Relaxed surfaces of Ge3SiO8 (P3221)

Miller indices refer to the conventional cell with roughly a = 10.1 Å, c = 5.7 Å. A slab's termination, or an adsorbate's site, needn't be the most stable one. Unless it was free, the lattice is the bulk crystal's, which may come from another functional.

A (20-21) slab (27 Ge, 72 O and 9 Si atoms), relaxed in r2SCAN with the first 40 atoms held:
108
Lattice="9.9436 0 0 4.9718 14.1284 0 0 0 24.0417" pbc="T T F"
O 1.278 2.871 10.171
O 8.668 10.04 10.197
O 3.735 10.032 10.265
O 6.153 2.951 10.363
O 11.125 8.079 10.878
O 3.696 0.99 11.044
O 8.706 0.999 10.977
O 6.25 8.16 11.07
O 9.149 6.341 11.783
Ge 1.156 3.281 11.865
Si 6.079 3.319 11.946
O 4.205 6.436 11.879
Ge 8.6 10.421 11.897
Ge 13.547 10.485 11.944
O 11.631 13.435 11.907
O 6.801 13.529 11.919
O 2.004 4.768 12.199
O 9.532 11.857 12.223
Si 2.758 0.671 12.327
Ge 7.659 0.671 12.327
O 6.933 4.669 12.252
Ge 10.156 7.686 12.261
O 4.488 11.959 12.254
O 9.46 3.511 12.4
O 4.56 3.613 12.431
Ge 5.184 7.785 12.394
O 11.905 10.802 12.403
O 6.976 10.702 12.455
O 1.829 1.941 12.736
O 6.659 2.036 12.748
Ge 8.575 4.985 12.711
Si 11.05 12.151 12.709
Ge 3.628 5.049 12.758
O 9.177 9.034 12.776
Ge 6.128 12.189 12.79
O 4.177 9.129 12.872
O 3.696 0.351 13.611
O 11.222 7.31 13.585
O 8.706 0.343 13.678
O 6.153 7.391 13.777
O 11.475 12.023 7.327
O 12.766 11.318 7.57
O 9.77 4.563 7.857
O 4.77 4.652 7.938
O 7.417 11.569 7.983
O 9.223 1.828 8.407
O 4.254 1.955 8.498
O 11.666 8.922 8.513
O 6.822 9.069 8.564
Si 11.15 12.824 8.764
O 4.644 13.128 8.841
O 7.077 0.027 8.922
O 2.08 0.152 8.9
Ge 8.815 5.685 8.913
O 7.143 6.211 8.882
O 12.075 6.316 8.93
O 9.648 7.211 8.9
Ge 6.337 12.694 8.913
O 9.617 13.289 8.895
Ge 3.79 5.783 8.959
O 4.611 7.32 8.975
Ge 9.833 3.291 9.129
Ge 12.418 10.38 9.075
Ge 4.842 3.411 9.243
Si 7.392 10.441 9.211
Ge 8.718 0.426 9.314
Si 11.163 7.61 9.316
Ge 3.708 0.549 9.362
Ge 6.273 7.643 9.381
O 11.425 11.62 9.832
O 8.761 4.353 10.09
O 6.349 11.38 10.107
O 3.773 4.49 10.177
O 8.63 5.613 14.307
O 10.971 12.434 14.337
O 6.228 12.8 14.413
O 3.583 5.259 14.508
O 8.564 10.98 14.512
O 11.106 4.153 14.61
O 4.499 10.908 15.061
Ge 3.94 9.355 15.217
Ge 3.384 0.89 15.264
Ge 11.179 7.787 15.254
Ge 8.72 0.556 15.409
O 4.617 2.194 15.449
Si 6.186 2.286 15.437
O 6.812 3.716 15.438
Si 6.331 7.611 15.402
O 12.186 9.221 15.406
Ge 9.592 12.141 15.41
Si 2.282 4.994 15.489
O 6.964 0.95 15.701
Ge 8.695 9.708 15.74
O 1.854 1.469 15.768
Ge 8.063 4.99 15.84
O 4.763 7.969 15.84
O 9.593 8.207 15.774
O 7.1 8.994 15.81
O 9.304 2.129 15.859
Ge 10.78 3.059 15.998
Ge 5.659 12.154 16.05
O 11.826 6.45 16.11
O 8.964 13.605 16.128
O 6.923 6.33 16.193
O 14.185 13.345 16.322
O 9.631 10.896 16.724
O 2.244 3.956 16.769
O 9.374 4.462 16.789

A (20-21) slab (27 Ge, 72 O and 9 Si atoms), relaxed in r2SCAN with the first 36 atoms held:
108
Lattice="9.9436 0 0 4.9718 14.1284 0 0 0 23.626" pbc="T T F"
O 11.125 3.64 10.363
O 8.668 10.679 10.53
O 13.678 10.688 10.462
O 6.25 3.72 10.556
O 9.149 1.901 11.268
O 4.205 1.996 11.364
Ge 3.603 6.045 11.429
Ge 8.6 5.981 11.382
O 11.631 8.995 11.393
O 6.801 9.089 11.404
Ge 6.128 12.97 11.35
Si 11.05 13.008 11.431
O 6.933 0.229 11.737
O 2.004 0.329 11.685
Ge 10.156 3.246 11.747
O 9.532 7.418 11.709
O 4.488 7.519 11.74
Si 7.73 10.36 11.813
Ge 12.631 10.36 11.813
Ge 5.184 3.345 11.879
O 6.976 6.262 11.941
O 11.905 6.362 11.889
O 14.432 13.2 11.886
O 9.532 13.302 11.917
Ge 8.575 0.545 12.197
Ge 3.628 0.61 12.244
Si 11.05 7.711 12.195
O 6.801 11.63 12.222
O 11.631 11.724 12.233
O 9.177 4.594 12.262
Ge 6.128 7.749 12.276
O 4.177 4.69 12.358
O 1.278 2.871 13.07
O 8.668 10.04 13.096
O 3.735 10.032 13.164
O 6.153 2.951 13.263
O 4.697 0.008 7.365
O 4.399 6.592 7.374
O 7.208 6.948 7.391
O 6.91 13.846 7.376
O 4.458 11.907 7.79
O 1.902 4.779 7.978
O 9.113 11.453 8.004
O 6.675 4.469 8.087
Ge 5.892 7.963 8.144
Ge 3.372 0.991 8.175
O 4.473 9.006 8.178
O 2.013 2.096 8.343
Ge 3.131 6.022 8.34
Ge 5.657 13.158 8.304
O 4.48 2.526 8.38
O 9.65 3.156 8.364
O 6.969 9.484 8.362
O 12.082 10.132 8.391
Si 1.312 3.474 8.741
Si 7.161 5.91 8.681
Ge 3.886 10.54 8.716
Ge 9.654 12.967 8.707
O 9.757 8.822 8.757
Si 11.325 8.796 8.761
O 7.184 1.745 8.862
Ge 6.006 3.084 8.898
O 11.977 7.383 8.87
Ge 8.481 10.083 8.884
O 9.49 0.212 9.053
Ge 8.874 1.788 9.067
O 6.093 6.856 9.541
O 8.486 5.696 9.642
O 8.555 14.05 9.602
O 6.217 12.326 9.741
O 11.016 12.676 9.826
O 3.687 5.332 9.873
O 8.659 1.258 13.753
O 11.016 8.043 13.8
O 6.217 8.393 13.885
O 3.515 0.895 13.984
O 8.555 6.67 14.024
O 6.093 13.863 14.085
Ge 3.903 4.802 14.559
O 4.518 6.379 14.573
Ge 10.978 3.507 14.728
Ge 8.481 10.636 14.742
O 2.213 4.846 14.764
O 11.977 13.336 14.756
Si 2.189 0.681 14.945
Si 6.284 3.116 14.885
Ge 9.654 7.752 14.919
Ge 3.886 10.179 14.91
O 9.757 11.897 14.869
Si 11.325 11.923 14.865
O 9.452 4.064 15.246
O 12.082 10.587 15.235
Ge 8.103 0.569 15.286
O 4.679 3.435 15.262
O 6.985 4.495 15.283
Ge 5.657 7.561 15.322
O 6.969 11.235 15.264
O 4.473 11.713 15.448
O 1.703 2.121 15.539
Ge 8.344 5.599 15.451
Ge 5.892 12.756 15.482
O 6.874 1.812 15.648
O 9.113 9.266 15.622
O 4.458 8.812 15.836
O 7.208 13.771 16.235
O 9.669 6.583 16.261
O 6.91 6.873 16.25
O 14.343 14.127 16.252

A (01-11) slab (27 Ge, 72 O and 9 Si atoms), relaxed in r2SCAN with the first 58 atoms held:
108
Lattice="9.9436 0 0 -4.9718 10.2723 0 0 0 29.8925" pbc="T T F"
O 0.795 9.283 11.166
O -4.205 9.371 11.268
O 3.143 3.361 11.55
O 8.256 3.365 11.645
O 0.412 6.235 12.005
O 5.455 6.257 12.109
O 3.693 0.73 12.274
Si -1.107 6.696 12.336
O 8.762 0.916 12.37
Ge 3.816 6.773 12.381
Ge -0.212 9.654 12.544
Ge 4.76 9.778 12.653
Ge 3.816 2.386 12.817
O -1.182 8.244 12.828
Si -1.107 2.464 12.861
O 3.693 8.429 12.923
O 5.455 2.902 13.089
O 0.412 2.925 13.192
O -1.688 5.795 13.553
O 3.143 5.799 13.648
O 0.767 10.061 13.929
O -4.177 10.149 14.032
O 7.983 2.663 14.231
O 2.968 2.603 14.326
Ge 6.34 3.096 14.582
Ge 1.344 3.138 14.65
O 1.276 7.411 14.729
O 6.209 7.479 14.726
Ge -2.687 6.106 14.946
Si 2.213 6.106 14.946
O 6.209 4.734 15.167
O 1.276 4.802 15.164
Ge 1.344 9.075 15.242
Ge -3.603 9.117 15.31
O 2.968 9.61 15.567
O -1.961 9.55 15.662
O 5.767 2.064 15.861
O 0.767 2.152 15.963
O 3.143 6.414 16.245
O -1.688 6.418 16.34
O 0.412 9.288 16.7
O -4.488 9.311 16.804
O 3.693 3.784 16.969
Si -1.107 9.749 17.031
O -1.182 3.969 17.065
Ge 3.816 9.827 17.075
Ge 4.76 2.435 17.239
Ge -0.212 2.559 17.348
O 3.79 1.025 17.523
Ge 3.816 5.44 17.512
O 8.665 1.21 17.618
Si -1.107 5.517 17.556
O 5.455 5.956 17.784
O 0.412 5.978 17.887
O -1.688 8.848 18.248
O 3.143 8.852 18.343
O 5.739 2.842 18.624
O 0.795 2.93 18.726
O 3.606 8.167 7.807
O 4.153 5.239 8.046
O 7.321 0.229 8.486
O 6.512 3.092 8.622
O -4.803 10.243 8.615
Si 3.716 9.543 8.678
Ge 3.578 6.747 8.83
Ge 4.933 3.916 8.859
O 1.733 6.681 8.991
O 3.58 2.858 9.108
O 5.31 7.123 9.429
O -2.03 9.359 9.473
Ge -3.447 10.136 9.821
O 1.257 4.181 10.048
Si 2.336 2.948 10.2
Ge 1.844 10.222 10.179
O 1.498 1.612 10.25
O 3.287 9.177 10.263
Ge 7.001 3.075 10.414
O 5.859 4.518 10.421
Ge 1.363 5.856 10.514
Ge 6.272 6.377 10.626
O 6.397 1.521 10.866
O 3.09 6.192 10.908
O -1.972 6.426 10.945
O -1.972 5.787 18.948
O 1.425 0.42 19.027
O 3.09 6.021 18.985
Ge 6.272 5.836 19.267
Ge 1.363 6.357 19.379
O 5.859 7.695 19.471
Ge -2.942 9.138 19.478
O 6.47 0.329 19.642
O 3.287 3.036 19.629
Ge 1.844 1.99 19.714
Si 2.336 9.265 19.692
O 1.257 8.032 19.844
Ge 6.496 2.077 20.072
O 7.914 2.853 20.419
O 5.31 5.09 20.463
O 3.58 9.355 20.785
O 1.733 5.531 20.901
Ge 4.933 8.297 21.034
Ge 3.578 5.465 21.063
Si 3.716 2.67 21.214
O 5.141 1.97 21.277
O -3.431 9.121 21.27
O 2.349 1.711 21.406
O 4.153 6.973 21.847
O 3.606 4.046 22.085

A (10-10) slab (18 Ge, 48 O and 6 Si atoms), relaxed in r2SCAN with the first 46 atoms held:
72
Lattice="5.6003 0 0 0 9.9436 0 0 0 33.6339" pbc="T T F"
O 1.303 1.237 11.24
O 1.338 6.247 11.299
O 3.205 3.284 12.013
O 3.123 8.115 12.061
Ge 1.867 2.284 12.511
Si 1.867 7.185 12.511
O 0.529 3.284 13.01
O 0.611 8.115 12.961
O 2.396 6.247 13.723
O 2.43 1.237 13.782
O 5.171 0.484 14.185
O 5.071 5.384 14.222
Si 0 3.865 14.428
Ge 0.08 8.787 14.469
Ge 3.813 1.368 14.837
Ge 3.734 6.316 14.839
O 4.344 3.011 15.008
O 4.297 7.94 15.11
O 1.256 3.79 15.458
O 1.437 8.665 15.561
O 3.304 0.795 16.399
O 3.17 5.739 16.381
Ge 1.787 4.76 16.795
Ge 1.946 9.731 16.839
O 0.43 5.767 17.235
O 0.563 0.767 17.253
O 2.296 3.693 18.072
O 2.477 8.762 18.176
O 5.037 2.968 18.524
O 4.99 7.983 18.626
Ge 0 1.344 18.795
Ge 5.521 6.34 18.797
Ge 3.654 3.816 19.165
Si 3.734 8.837 19.206
O 4.262 0.412 19.412
O 4.163 5.455 19.449
O 1.338 1.276 19.911
O 1.303 6.209 19.852
O 3.205 8.256 20.624
O 3.123 3.143 20.673
Si 1.867 2.213 21.123
Ge 1.867 7.256 21.123
O 0.611 3.143 21.573
O 0.529 8.256 21.621
O 2.396 1.276 22.335
O 2.43 6.209 22.393
O 0.65 1.99 8.653
O 0.324 5.264 8.862
Ge 0.879 3.619 9.164
O 4.24 0.215 9.343
O 2.576 3.868 9.517
O 5.096 7.912 10.023
Ge 5.382 1.3 10.24
Ge 5.529 6.28 10.285
O 5.073 3.195 10.375
Si 3.662 4.016 10.698
Ge 4.025 9.085 10.846
O 4.123 5.522 10.981
O 4.518 0.566 11.723
O 4.816 5.538 21.911
O 5.211 0.55 22.653
Ge 5.309 4.113 22.788
Si 0.072 8.988 22.936
Ge 3.804 1.308 23.349
O 4.261 8.167 23.259
Ge 3.952 6.272 23.394
O 4.238 2.94 23.611
O 1.158 8.84 24.117
O 5.094 5.187 24.291
Ge 2.855 8.591 24.47
O 3.409 0.292 24.772
O 3.084 6.962 24.981

A (02-21) slab (27 Ge, 72 O and 9 Si atoms), relaxed in r2SCAN with the first 36 atoms held:
108
Lattice="9.9436 0 0 -4.9718 14.1284 0 0 0 23.1486" pbc="T T F"
O 5.767 0.931 10.367
O 0.767 1.048 10.434
O -1.688 8.123 10.363
O 3.143 8.158 10.452
O 3.693 2.921 10.841
Ge 3.816 4.663 10.802
Si -1.107 4.751 10.818
O 8.762 3.128 10.869
O 5.455 5.24 10.887
O 1.276 10.038 10.936
O 6.209 10.101 10.91
Ge -3.603 11.84 10.917
Ge 1.344 11.778 10.867
O 0.412 5.296 10.977
O 2.968 12.39 10.995
O -1.961 12.365 11.105
Ge 4.76 1.739 11.544
Ge -0.212 1.892 11.605
Ge -2.687 8.88 11.574
Si 2.213 8.88 11.574
O 7.983 5.394 12.044
O 2.968 5.369 12.154
Ge 6.34 5.919 12.232
O 1.276 7.722 12.213
O 6.209 7.659 12.238
O 0.412 12.463 12.171
O 3.79 0.503 12.279
O 8.665 0.71 12.308
Ge 1.344 5.981 12.282
O 5.455 12.519 12.262
Si -1.107 13.008 12.33
Ge 3.816 13.096 12.346
O 5.739 2.583 12.714
O 3.143 9.601 12.697
O 0.795 2.7 12.782
O -1.688 9.636 12.785
O -1.078 3.767 6.837
O 1.776 10.891 6.993
O 4.572 9.637 7.323
O -0.836 12.351 7.312
O 1.483 5.239 7.373
O 3.975 12.614 7.422
O 6.323 5.336 7.582
Ge 3.48 10.969 7.632
O 5.825 0.431 7.746
O 2.762 2.63 7.794
O 3.096 7.615 7.813
O 0.698 0.476 7.852
Ge 7.689 4.135 7.909
O -1.86 7.63 7.864
Ge 0.335 11.159 7.898
Si 1.966 3.952 8.256
Ge -0.563 13.765 8.343
Ge 1.908 6.58 8.413
Ge 6.711 6.746 8.461
O -0.516 9.777 8.494
Si 4.647 13.572 8.571
O 6.755 2.901 8.767
Ge 1.65 1.525 8.899
Ge 4.009 8.729 8.906
Ge 6.843 1.203 8.988
Si -0.834 8.264 8.961
O 0.531 7.394 9.081
O 8.339 0.325 9.186
O 3.12 0.36 9.181
O 0.883 3.214 9.171
O 5.554 7.767 9.22
O 2.88 5.083 9.306
O 3.286 10.381 9.281
O 0.595 12.266 9.338
O -1.836 5.268 9.421
O 5.491 12.509 9.529
O 5.491 5.251 13.619
O -1.836 12.491 13.728
O 0.595 5.493 13.811
O 2.88 12.676 13.843
O 3.286 7.378 13.868
O 5.554 9.993 13.928
O 5.855 0.417 13.977
O 3.368 3.305 13.963
O 8.092 3.271 13.967
O 0.531 10.365 14.067
Ge 6.622 2.106 14.249
Ge 1.871 2.428 14.161
Ge 4.009 9.03 14.243
Si -0.834 9.496 14.188
O 1.783 0.73 14.381
Si 4.647 4.188 14.577
O -0.516 7.983 14.655
Ge -3.233 11.013 14.688
Ge 1.908 11.18 14.736
Ge -0.563 3.994 14.806
Si 1.966 13.807 14.893
Ge -2.254 13.624 15.24
O 5.669 3.155 15.296
Ge 0.335 6.6 15.251
O -1.86 10.129 15.285
O 3.096 10.145 15.335
O 7.733 1.001 15.354
O 0.853 3.2 15.402
Ge 3.48 6.791 15.516
O -3.621 12.423 15.566
O 3.975 5.145 15.726
O -0.836 5.409 15.837
O 4.572 8.122 15.826
O 1.483 12.52 15.776
O 1.776 6.868 16.156
O -1.078 13.992 16.312
